BeAg2GeSe4 (I-42m)

This crystal was built from BeCu2GeSe4 (I-42m; itself a constructed crystal) by replacing Cu by Ag.

How was it computed?
We optimised the atoms and lattice with plane-wave r2SCAN, keeping the symmetry. For comparison we relaxed it with the hybrid HSE06 and PBEsol.

Computing times, on virtual CPUs of a shared AMD EPYC server
Method | k-points | One run
r2SCAN | 9×9×9 | 2.8 min on 1 CPU
PBEsol | 9×9×9 | 1.8 min on 1 CPU
r2SCAN+rVV10 | 9×9×9 | 92 s on 1 CPU
HSE06 | 9×9×9 | 98 s on 16 CPUs
HISS | 9×9×9 | 91 s on 16 CPUs
One run is the wall time to compute the 8-atom cell from scratch, at fixed geometry with those k-points, plus any analysis of its bands, orbitals and charges, which differs between methods.

Where are the atoms?
The crystal is tetragonal (I-42m). Its primitive cell in extended XYZ format, in Å:
8
Lattice="-2.6898 2.6898 6.3713 2.6898 -2.6898 6.3713 2.6898 2.6898 -6.3713" pbc="T T T"
Be 0 0 0
Ag 2.69 0 3.186
Ag 0 2.69 3.186
Ge 0 0 6.371
Se -1.398 1.398 7.728
Se 1.398 1.398 5.015
Se 1.398 -1.398 7.728
Se 1.292 1.292 -1.356

Be has 4 Se at 2.28 Å; Ag has 4 Se at 2.64 Å; Ge has 4 Se at 2.40 Å.

What does the calculation predict?
Property | r2SCAN | HSE06 | PBEsol
Band gap (eV) | 0.27 | 0.87 | 0.00
Formation energy (eV/atom) | −0.358 | −0.390 | −0.260
Volume per atom (Å³) | 23.05 | 23.15 | 22.47
Bulk modulus (GPa) | n/a | n/a | 62
Harmonic-mean electron mass (m_e) | n/a | 0.141 | n/a
Harmonic-mean hole mass (m_e) | n/a | 0.28 | n/a

The r2SCAN gap is so narrow that the bands may be crossed or inverted. The hybrid HISS in a DFT program disagrees on the band gap, giving 1.36 eV.

What is known of its stability?
At 0 K, r2SCAN finds no imaginary vibration at the zone centre.